Relaxed surfaces of CoCu4Ni2 (R-3m)

Miller indices refer to the conventional cell with roughly a = 2.5 Å, c = 86.2 Å. A slab's termination, or an adsorbate's site, needn't be the most stable one. Unless it was free, the lattice is the bulk crystal's, which may come from another functional.

A (0001) slab (2 Co, 8 Cu and 4 Ni atoms, net moment 6.6 μB), relaxed in r2SCAN with the first 10 atoms held:
14
Lattice="2.4929 0 0 -1.2464 2.1589 0 0 0 40.7947" pbc="T T F"
Cu 0 1.439 11.235
Ni 0 0 13.302
Co 1.246 0.72 15.295
Ni 0 1.439 17.303
Ni 0 0 19.326
Co 1.246 0.72 21.334
Ni 0 1.439 23.327
Cu 0 0 25.394
Cu 1.246 0.72 27.477
Cu 0 1.439 29.559
Cu 0 0 7.088
Cu 1.246 0.72 9.156
Cu 0 0 31.643
Cu 1.246 0.72 33.71

A (0001) slab with H added as an adsorbate (8 Co, 32 Cu, 1 H and 16 Ni atoms, net moment 25.9 μB), relaxed in r2SCAN with the first 48 atoms held:
57
Lattice="4.9858 0 0 -2.4929 4.3178 0 0 0 40.7947" pbc="T T F"
Cu 1.246 0.72 5.834
Cu 3.739 0.72 5.834
Cu 0 2.879 5.834
Cu 2.493 2.879 5.834
Cu 0 0 7.901
Cu 2.493 0 7.901
Cu -1.246 2.159 7.901
Cu 1.246 2.159 7.901
Cu 0 1.439 9.986
Cu 2.493 1.439 9.986
Cu -1.246 3.598 9.986
Cu 1.246 3.598 9.986
Cu 1.246 0.72 12.068
Cu 3.739 0.72 12.068
Cu 0 2.879 12.068
Cu 2.493 2.879 12.068
Cu 0 0 14.151
Cu 2.493 0 14.151
Cu -1.246 2.159 14.151
Cu 1.246 2.159 14.151
Ni 0 1.439 16.218
Ni 2.493 1.439 16.218
Ni -1.246 3.598 16.218
Ni 1.246 3.598 16.218
Co 1.246 0.72 18.211
Co 3.739 0.72 18.211
Co 0 2.879 18.211
Co 2.493 2.879 18.211
Ni 0 0 20.219
Ni 2.493 0 20.219
Ni -1.246 2.159 20.219
Ni 1.246 2.159 20.219
Ni 0 1.439 22.242
Ni 2.493 1.439 22.242
Ni -1.246 3.598 22.242
Ni 1.246 3.598 22.242
Co 1.246 0.72 24.25
Co 3.739 0.72 24.25
Co 0 2.879 24.25
Co 2.493 2.879 24.25
Ni 0 0 26.242
Ni 2.493 0 26.242
Ni -1.246 2.159 26.242
Ni 1.246 2.159 26.242
Cu 0 1.439 28.309
Cu 2.493 1.439 28.309
Cu -1.246 3.598 28.309
Cu 1.246 3.598 28.309
Cu 1.247 0.719 30.373
Cu 3.738 0.719 30.373
Cu 0 2.88 30.373
Cu 2.493 2.879 30.46
Cu 2.493 0 32.414
Cu 0 0.003 32.501
Cu -1.244 2.157 32.501
Cu 1.244 2.157 32.501
H 0 1.439 33.44

A (0001) slab with H added as an adsorbate (8 Co, 32 Cu, 1 H and 16 Ni atoms, net moment 25.9 μB), relaxed in r2SCAN with the first 48 atoms held:
57
Lattice="4.9858 0 0 -2.4929 4.3178 0 0 0 40.7947" pbc="T T F"
Cu 1.246 0.72 5.834
Cu 3.739 0.72 5.834
Cu 0 2.879 5.834
Cu 2.493 2.879 5.834
Cu 0 0 7.901
Cu 2.493 0 7.901
Cu -1.246 2.159 7.901
Cu 1.246 2.159 7.901
Cu 0 1.439 9.986
Cu 2.493 1.439 9.986
Cu -1.246 3.598 9.986
Cu 1.246 3.598 9.986
Cu 1.246 0.72 12.068
Cu 3.739 0.72 12.068
Cu 0 2.879 12.068
Cu 2.493 2.879 12.068
Cu 0 0 14.151
Cu 2.493 0 14.151
Cu -1.246 2.159 14.151
Cu 1.246 2.159 14.151
Ni 0 1.439 16.218
Ni 2.493 1.439 16.218
Ni -1.246 3.598 16.218
Ni 1.246 3.598 16.218
Co 1.246 0.72 18.211
Co 3.739 0.72 18.211
Co 0 2.879 18.211
Co 2.493 2.879 18.211
Ni 0 0 20.219
Ni 2.493 0 20.219
Ni -1.246 2.159 20.219
Ni 1.246 2.159 20.219
Ni 0 1.439 22.242
Ni 2.493 1.439 22.242
Ni -1.246 3.598 22.242
Ni 1.246 3.598 22.242
Co 1.246 0.72 24.25
Co 3.739 0.72 24.25
Co 0 2.879 24.25
Co 2.493 2.879 24.25
Ni 0 0 26.242
Ni 2.493 0 26.242
Ni -1.246 2.159 26.242
Ni 1.246 2.159 26.242
Cu 0 1.439 28.309
Cu 2.493 1.439 28.309
Cu -1.246 3.598 28.309
Cu 1.246 3.598 28.309
Cu 1.246 0.72 30.332
Cu 3.739 0.716 30.4
Cu 0.003 2.88 30.4
Cu 2.49 2.88 30.4
Cu -1.246 2.159 32.435
Cu 0.003 0.002 32.478
Cu 2.49 0.002 32.478
Cu 1.246 2.156 32.478
H 1.246 0.72 33.429

A (0001) slab with H added as an adsorbate (8 Co, 32 Cu, 1 H and 16 Ni atoms, net moment 25.9 μB), relaxed in r2SCAN with the first 48 atoms held:
57
Lattice="4.9858 0 0 -2.4929 4.3178 0 0 0 40.7947" pbc="T T F"
Cu 0 0 5.838
Cu 2.493 0 5.838
Cu -1.246 2.159 5.838
Cu 1.246 2.159 5.838
Cu 1.246 0.72 7.906
Cu 3.739 0.72 7.906
Cu 0 2.879 7.906
Cu 2.493 2.879 7.906
Cu 0 1.439 9.985
Cu 2.493 1.439 9.985
Cu -1.246 3.598 9.985
Cu 1.246 3.598 9.985
Ni 0 0 12.052
Ni 2.493 0 12.052
Ni -1.246 2.159 12.052
Ni 1.246 2.159 12.052
Co 1.246 0.72 14.045
Co 3.739 0.72 14.045
Co 0 2.879 14.045
Co 2.493 2.879 14.045
Ni 0 1.439 16.053
Ni 2.493 1.439 16.053
Ni -1.246 3.598 16.053
Ni 1.246 3.598 16.053
Ni 0 0 18.076
Ni 2.493 0 18.076
Ni -1.246 2.159 18.076
Ni 1.246 2.159 18.076
Co 1.246 0.72 20.084
Co 3.739 0.72 20.084
Co 0 2.879 20.084
Co 2.493 2.879 20.084
Ni 0 1.439 22.077
Ni 2.493 1.439 22.077
Ni -1.246 3.598 22.077
Ni 1.246 3.598 22.077
Cu 0 0 24.144
Cu 2.493 0 24.144
Cu -1.246 2.159 24.144
Cu 1.246 2.159 24.144
Cu 1.246 0.72 26.227
Cu 3.739 0.72 26.227
Cu 0 2.879 26.227
Cu 2.493 2.879 26.227
Cu 0 1.439 28.309
Cu 2.493 1.439 28.309
Cu -1.246 3.598 28.309
Cu 1.246 3.598 28.309
Cu 0 0 30.362
Cu 2.493 0 30.362
Cu -1.246 2.159 30.362
Cu 1.246 2.159 30.448
Cu 3.739 0.72 32.399
Cu 1.246 0.718 32.49
Cu -0.002 2.88 32.49
Cu 2.495 2.88 32.49
H -1.246 3.598 33.435

A (0001) slab with S added as an adsorbate (8 Co, 32 Cu, 16 Ni and 1 S atoms, net moment 25.8 μB), relaxed in r2SCAN with the first 48 atoms held:
57
Lattice="4.9858 0 0 -2.4929 4.3178 0 0 0 40.7947" pbc="T T F"
Cu 1.246 0.72 5.834
Cu 3.739 0.72 5.834
Cu 0 2.879 5.834
Cu 2.493 2.879 5.834
Cu 0 0 7.901
Cu 2.493 0 7.901
Cu -1.246 2.159 7.901
Cu 1.246 2.159 7.901
Cu 0 1.439 9.986
Cu 2.493 1.439 9.986
Cu -1.246 3.598 9.986
Cu 1.246 3.598 9.986
Cu 1.246 0.72 12.068
Cu 3.739 0.72 12.068
Cu 0 2.879 12.068
Cu 2.493 2.879 12.068
Cu 0 0 14.151
Cu 2.493 0 14.151
Cu -1.246 2.159 14.151
Cu 1.246 2.159 14.151
Ni 0 1.439 16.218
Ni 2.493 1.439 16.218
Ni -1.246 3.598 16.218
Ni 1.246 3.598 16.218
Co 1.246 0.72 18.211
Co 3.739 0.72 18.211
Co 0 2.879 18.211
Co 2.493 2.879 18.211
Ni 0 0 20.219
Ni 2.493 0 20.219
Ni -1.246 2.159 20.219
Ni 1.246 2.159 20.219
Ni 0 1.439 22.242
Ni 2.493 1.439 22.242
Ni -1.246 3.598 22.242
Ni 1.246 3.598 22.242
Co 1.246 0.72 24.25
Co 3.739 0.72 24.25
Co 0 2.879 24.25
Co 2.493 2.879 24.25
Ni 0 0 26.242
Ni 2.493 0 26.242
Ni -1.246 2.159 26.242
Ni 1.246 2.159 26.242
Cu 0 1.439 28.309
Cu 2.493 1.439 28.309
Cu -1.246 3.598 28.309
Cu 1.246 3.598 28.309
Cu 1.246 0.72 30.436
Cu 3.739 0.721 30.382
Cu -0.001 2.878 30.382
Cu 2.494 2.878 30.382
Cu -1.246 2.159 32.425
Cu 0.03 0.017 32.492
Cu 2.463 0.017 32.492
Cu 1.246 2.125 32.492
S 1.246 3.598 34.124

A (0001) slab with S added as an adsorbate (8 Co, 32 Cu, 16 Ni and 1 S atoms, net moment 26.1 μB), relaxed in r2SCAN with the first 48 atoms held:
57
Lattice="4.9858 0 0 -2.4929 4.3178 0 0 0 40.7947" pbc="T T F"
Cu 0 0 5.838
Cu 2.493 0 5.838
Cu -1.246 2.159 5.838
Cu 1.246 2.159 5.838
Cu 1.246 0.72 7.906
Cu 3.739 0.72 7.906
Cu 0 2.879 7.906
Cu 2.493 2.879 7.906
Cu 0 1.439 9.985
Cu 2.493 1.439 9.985
Cu -1.246 3.598 9.985
Cu 1.246 3.598 9.985
Ni 0 0 12.052
Ni 2.493 0 12.052
Ni -1.246 2.159 12.052
Ni 1.246 2.159 12.052
Co 1.246 0.72 14.045
Co 3.739 0.72 14.045
Co 0 2.879 14.045
Co 2.493 2.879 14.045
Ni 0 1.439 16.053
Ni 2.493 1.439 16.053
Ni -1.246 3.598 16.053
Ni 1.246 3.598 16.053
Ni 0 0 18.076
Ni 2.493 0 18.076
Ni -1.246 2.159 18.076
Ni 1.246 2.159 18.076
Co 1.246 0.72 20.084
Co 3.739 0.72 20.084
Co 0 2.879 20.084
Co 2.493 2.879 20.084
Ni 0 1.439 22.077
Ni 2.493 1.439 22.077
Ni -1.246 3.598 22.077
Ni 1.246 3.598 22.077
Cu 0 0 24.144
Cu 2.493 0 24.144
Cu -1.246 2.159 24.144
Cu 1.246 2.159 24.144
Cu 1.246 0.72 26.227
Cu 3.739 0.72 26.227
Cu 0 2.879 26.227
Cu 2.493 2.879 26.227
Cu 0 1.439 28.309
Cu 2.493 1.439 28.309
Cu -1.246 3.598 28.309
Cu 1.246 3.598 28.309
Cu 0.001 0.001 30.379
Cu 2.492 0.001 30.379
Cu -1.246 2.159 30.433
Cu 1.246 2.158 30.379
Cu 1.246 0.72 32.428
Cu 3.739 0.753 32.486
Cu -0.029 2.862 32.486
Cu 2.522 2.862 32.486
S 1.246 3.598 34.121

A (0001) slab with S added as an adsorbate (8 Co, 32 Cu, 16 Ni and 1 S atoms, net moment 25.9 μB), relaxed in r2SCAN with the first 48 atoms held:
57
Lattice="4.9858 0 0 -2.4929 4.3178 0 0 0 40.7947" pbc="T T F"
Cu 1.246 0.72 5.834
Cu 3.739 0.72 5.834
Cu 0 2.879 5.834
Cu 2.493 2.879 5.834
Cu 0 0 7.901
Cu 2.493 0 7.901
Cu -1.246 2.159 7.901
Cu 1.246 2.159 7.901
Cu 0 1.439 9.986
Cu 2.493 1.439 9.986
Cu -1.246 3.598 9.986
Cu 1.246 3.598 9.986
Cu 1.246 0.72 12.068
Cu 3.739 0.72 12.068
Cu 0 2.879 12.068
Cu 2.493 2.879 12.068
Cu 0 0 14.151
Cu 2.493 0 14.151
Cu -1.246 2.159 14.151
Cu 1.246 2.159 14.151
Ni 0 1.439 16.218
Ni 2.493 1.439 16.218
Ni -1.246 3.598 16.218
Ni 1.246 3.598 16.218
Co 1.246 0.72 18.211
Co 3.739 0.72 18.211
Co 0 2.879 18.211
Co 2.493 2.879 18.211
Ni 0 0 20.219
Ni 2.493 0 20.219
Ni -1.246 2.159 20.219
Ni 1.246 2.159 20.219
Ni 0 1.439 22.242
Ni 2.493 1.439 22.242
Ni -1.246 3.598 22.242
Ni 1.246 3.598 22.242
Co 1.246 0.72 24.25
Co 3.739 0.72 24.25
Co 0 2.879 24.25
Co 2.493 2.879 24.25
Ni 0 0 26.242
Ni 2.493 0 26.242
Ni -1.246 2.159 26.242
Ni 1.246 2.159 26.242
Cu 0 1.439 28.309
Cu 2.493 1.439 28.309
Cu -1.246 3.598 28.309
Cu 1.246 3.598 28.309
Cu 1.246 0.72 30.36
Cu 3.739 0.715 30.404
Cu 0.004 2.881 30.404
Cu 2.489 2.881 30.404
Cu -1.246 2.159 32.473
Cu 1.246 2.186 32.481
Cu 0.023 4.304 32.481
Cu 2.47 4.304 32.481
S 1.246 0.72 34.128
